Relaxed structures from a DFT study of atomic N adsorbed on β-Si3N4(0001) with 6.0 F and 6.0 NH per nm²

They can include metastable forms and reference structures, such as a clean host or a free molecule. Learned potentials proposed many of the starting structures, and made any amorphous part.

A slab (F9H27N61Si45, net moment 1 μB), relaxed in r2SCAN+rVV10 with the first 60 atoms held:
142
Lattice="13.1581 0 0 -6.5791 11.3953 0 0 0 25" pbc="T T F"
H 10.907 0.976 5
H 6.859 1.361 5
H 1.971 1.461 5
H 4.328 4.775 5
H 0.28 5.159 5
H 8.55 5.26 5
H -2.251 8.573 5
H 6.859 8.957 5
H 1.971 9.058 5
H 4.546 1.866 5.36
H -0.657 2.727 5.36
H 9.268 3.005 5.359
H -2.033 5.664 5.36
H 5.922 6.525 5.36
H 2.689 6.803 5.359
H 4.546 9.463 5.36
H -0.657 10.323 5.36
H -3.89 10.602 5.359
N 8.772 0 6.197
Si 10.487 0.212 6.197
Si 7.731 1.379 6.197
Si 1.52 2.207 6.197
N -0.203 2.392 6.197
N 4.609 2.426 6.197
N 8.752 2.779 6.197
N 2.193 3.798 6.197
Si 3.908 4.011 6.197
Si 1.152 5.177 6.197
Si 8.099 6.006 6.197
N -1.97 6.225 6.197
N 6.376 6.191 6.197
N 2.173 6.577 6.197
N -4.386 7.597 6.197
Si -2.672 7.809 6.197
Si 7.731 8.975 6.197
Si 1.52 9.804 6.197
N -0.203 9.989 6.197
N 4.609 10.023 6.197
N -4.406 10.375 6.197
N 4.386 0 7.649
N 10.985 1.02 7.649
N 1.97 1.372 7.649
N 6.782 1.406 7.649
Si 5.059 1.591 7.649
Si -1.152 2.42 7.649
Si 9.251 3.586 7.649
N -2.193 3.799 7.649
N 4.406 4.818 7.649
N 0.203 5.205 7.649
N 8.549 5.171 7.649
Si -1.52 5.389 7.649
Si 5.427 6.218 7.649
Si 2.672 7.384 7.649
N 4.386 7.597 7.649
N -2.173 8.617 7.649
N 1.97 8.969 7.649
N 6.782 9.003 7.649
Si 5.059 9.188 7.649
Si -1.152 10.017 7.649
Si -3.908 11.183 7.649
N 8.777 0.01 9.098
Si 10.496 0.206 9.095
Si 7.744 1.392 9.092
Si 1.52 2.217 9.094
N -0.209 2.387 9.099
N 4.625 2.416 9.125
N 8.754 2.799 9.104
N 2.199 3.806 9.111
Si 3.915 4.011 9.127
Si 1.158 5.184 9.088
Si 8.09 6.01 9.092
N -1.971 6.21 9.096
N 6.363 6.187 9.102
N 2.172 6.594 9.101
N 8.769 7.599 9.102
Si -2.675 7.793 9.088
Si 7.732 8.98 9.092
Si 1.52 9.817 9.085
N -0.208 9.976 9.097
N 4.624 10.015 9.104
N -4.421 10.395 9.101
N 10.97 1.031 10.535
N 2.033 1.421 10.542
N 6.8 1.383 10.547
Si 5.082 1.512 10.54
N 0.191 5.159 10.513
N 8.575 5.199 10.536
N -2.199 8.598 10.536
N 2.014 9.017 10.523
N 6.79 8.959 10.537
Si -1.146 2.414 10.569
Si 9.246 3.604 10.57
N 4.379 4.843 10.575
Si -1.518 5.383 10.56
Si 5.429 6.225 10.57
Si 2.65 7.413 10.56
Si 5.074 9.187 10.573
Si -1.153 9.965 10.557
Si -3.922 11.198 10.562
N -2.196 11.337 10.6
N 10.964 3.794 10.664
N 4.376 7.6 10.673
N -0.107 2.389 11.929
N 8.695 2.751 11.944
N 6.448 6.168 11.947
N -1.979 6.283 11.943
N 1.999 6.602 11.917
N -0.131 9.952 11.933
N 4.628 10.099 11.95
N -4.478 10.351 11.941
Si 10.485 0.234 11.979
Si 7.75 1.352 11.995
Si 1.588 2.265 11.986
Si 1.099 5.17 11.966
Si 8.132 6.02 11.982
Si -2.691 7.815 11.984
Si 7.728 8.95 11.981
Si 1.559 9.825 11.97
N 8.795 0.002 12.11
N 2.205 3.865 12.14
N -4.382 7.603 12.134
N 4.618 2.001 12.16
Si 3.849 4.371 12.162
H 4.731 1.172 12.744
H -0.574 2.596 12.804
H 9.106 3.059 12.817
H -1.967 5.747 12.802
H 5.99 6.459 12.802
H 2.393 6.918 12.794
H 4.649 9.575 12.816
H -0.608 10.084 12.816
H -4.107 10.688 12.821
N 4.724 3.111 12.897
F 10.945 1.082 13.247
F 0.149 5.13 13.244
F 4.079 5.576 13.189
F -2.215 8.662 13.249
F 2.05 9.011 13.249
F 6.875 1.31 13.318
F 2.024 1.433 13.269
F 8.638 5.2 13.251
F 6.776 8.931 13.259
